Relaxed structures from a DFT study of N on C's site next to P on C's site in SiC (P63mc); 4H polytype, on the hexagonal site of C and the hexagonal site of C

They can include metastable forms, forms that only their symmetry keeps from distorting, and reference structures, such as a clean host or a free molecule. Many lattices were held, and may come from another functional. Learned potentials proposed many of the starting structures, and made any amorphous part.

A supercell with the defect (78 C, 1 N, 1 P and 80 Si atoms, charge +1, net moment 1 μB), relaxed in HSE06:
160
Lattice="-6.1558 10.6622 0 7.6948 -2.6655 -10.0772 -12.3116 -5.3311 0" pbc="T T T"
Si -3.079 -5.329 -10.075
Si -1.549 -2.64 -10.074
Si 1.555 -2.628 -10.076
Si -3.059 -0.008 -10.067
Si -0.004 5.322 -10.072
Si 0.001 -5.107 -9.988
Si -7.867 2.549 -9.993
Si -1.533 2.621 -10.046
Si -4.27 2.471 -9.928
C -6.153 -5.333 -8.192
C -3.075 -5.328 -8.19
C -7.692 -2.662 -8.192
C -4.615 -2.664 -8.19
C -1.537 -2.66 -8.183
C 1.54 -2.661 -8.189
C 4.614 -2.668 -8.192
C -9.241 -0.004 -8.188
C -6.15 0.005 -8.192
C -3.073 -0.006 -8.178
C -0.002 0.004 -8.19
C 3.08 0.003 -8.191
C -10.779 2.662 -8.189
C -1.526 2.679 -8.174
C 1.54 2.665 -8.19
C -3.079 5.315 -8.206
C -0.001 5.333 -8.186
C -7.721 2.653 -8.144
C -4.601 2.67 -8.117
C -6.155 5.364 -8.14
Si -4.615 -6.223 -7.569
Si -6.153 -3.553 -7.571
Si -3.078 -3.549 -7.558
Si -7.695 -0.883 -7.568
Si -4.612 -0.891 -7.557
Si 1.537 -0.884 -7.566
Si 4.617 -0.889 -7.567
Si 0.008 1.78 -7.553
Si 3.079 1.78 -7.568
Si 1.534 4.437 -7.554
Si -3.081 7.11 -7.565
Si -0.006 7.107 -7.558
Si -0.002 -3.524 -7.526
Si -1.54 -0.887 -7.549
Si -9.259 1.762 -7.53
Si -6.158 1.774 -7.546
Si -3.055 1.768 -7.547
Si -7.702 4.449 -7.546
Si -4.618 4.45 -7.536
Si -1.53 4.442 -7.548
C -7.692 -6.221 -5.67
C -9.235 -3.552 -5.674
C -6.154 -3.553 -5.674
C -3.079 -3.554 -5.659
C -10.776 -0.891 -5.659
C -7.696 -0.874 -5.679
C -4.619 -0.888 -5.658
C -1.541 -0.889 -5.656
C 1.529 -0.894 -5.676
C -12.315 1.776 -5.663
C -6.156 1.779 -5.657
C 0.001 1.775 -5.658
C -10.761 4.434 -5.679
C -7.696 4.443 -5.654
C -4.616 4.448 -5.652
C -1.543 4.443 -5.657
C -3.082 7.104 -5.669
C -9.242 1.771 -5.65
C -3.07 1.771 -5.648
C -6.16 7.116 -5.644
Si -6.135 -5.339 -5.082
Si -7.695 -2.645 -5.083
Si 3.063 -0.007 -5.08
Si -4.617 -2.663 -5.049
Si -1.542 -2.661 -5.032
Si -9.237 -0.002 -5.038
Si -6.156 0.005 -5.042
Si -3.076 0.001 -5.035
Si -0.003 -0.001 -5.04
Si -10.775 2.661 -5.042
Si -7.695 2.663 -5.039
Si -4.61 2.665 -5.039
Si -1.537 2.664 -5.033
Si 1.539 2.665 -5.041
Si -9.234 5.332 -5.043
Si -6.156 5.335 -5.032
Si -3.077 5.333 -5.032
Si -0.001 5.331 -5.036
Si -4.618 7.998 -5.039
Si -1.542 7.995 -5.047
C -9.252 -5.344 -3.193
C -7.693 -2.638 -3.197
C -9.232 0 -3.15
C -6.155 0.006 -3.151
C -13.852 2.667 -3.154
C -10.769 2.663 -3.156
C -7.693 2.665 -3.154
C -12.277 5.322 -3.184
C -4.619 7.995 -3.151
C -10.769 -2.668 -3.144
C -4.618 -2.663 -3.14
C -12.31 0 -3.147
C -3.079 -0.001 -3.145
C -0.001 -0.003 -3.149
C -4.615 2.669 -3.149
C -1.535 2.666 -3.145
C -9.237 5.331 -3.136
C -6.16 5.331 -3.145
C -3.077 5.334 -3.145
C -7.698 7.994 -3.144
Si -7.692 -4.439 -2.755
Si -10.759 6.232 -2.558
Si -10.776 -4.445 -2.528
Si -12.31 -1.776 -2.517
Si -9.234 -1.77 -2.527
Si -6.158 -1.762 -2.534
Si -3.071 -1.771 -2.521
Si -13.848 0.888 -2.518
Si -10.77 0.887 -2.517
Si -7.694 0.892 -2.521
Si -4.614 0.896 -2.522
Si -1.539 0.89 -2.521
Si -15.394 3.547 -2.529
Si -12.305 3.54 -2.534
Si -9.229 3.544 -2.526
Si -6.154 3.553 -2.52
Si -3.074 3.556 -2.519
Si -7.692 6.22 -2.512
Si -4.618 6.217 -2.519
Si -6.157 8.883 -2.521
N -10.703 6.265 -0.66
C -10.801 -4.449 -0.624
C -12.307 -1.779 -0.622
C -9.247 -1.743 -0.625
C -6.128 -1.742 -0.63
C -13.848 0.888 -0.623
C -10.768 0.888 -0.622
C -7.692 0.891 -0.624
C -4.608 0.904 -0.626
C -1.55 0.886 -0.626
C -15.416 3.511 -0.625
C -12.291 3.502 -0.648
C -9.226 3.545 -0.638
C -6.154 3.552 -0.625
C -3.072 3.558 -0.625
P -13.752 6.189 -0.594
C -7.717 6.212 -0.617
C -4.63 6.202 -0.625
C -9.234 8.877 -0.625
C -6.165 8.877 -0.624
Si -12.308 0.001 -0.002
Si -3.083 0.003 -0.001
Si -0.032 -0.01 -0.001
Si -13.849 2.659 -0.001
Si -7.687 2.667 -0.003
Si -4.611 2.676 -0.003
Si -1.539 2.666 -0.004
Si -6.167 5.32 0
Si -3.078 5.329 -0.004
Si -10.763 8.03 -0.002
Si -4.643 7.962 0
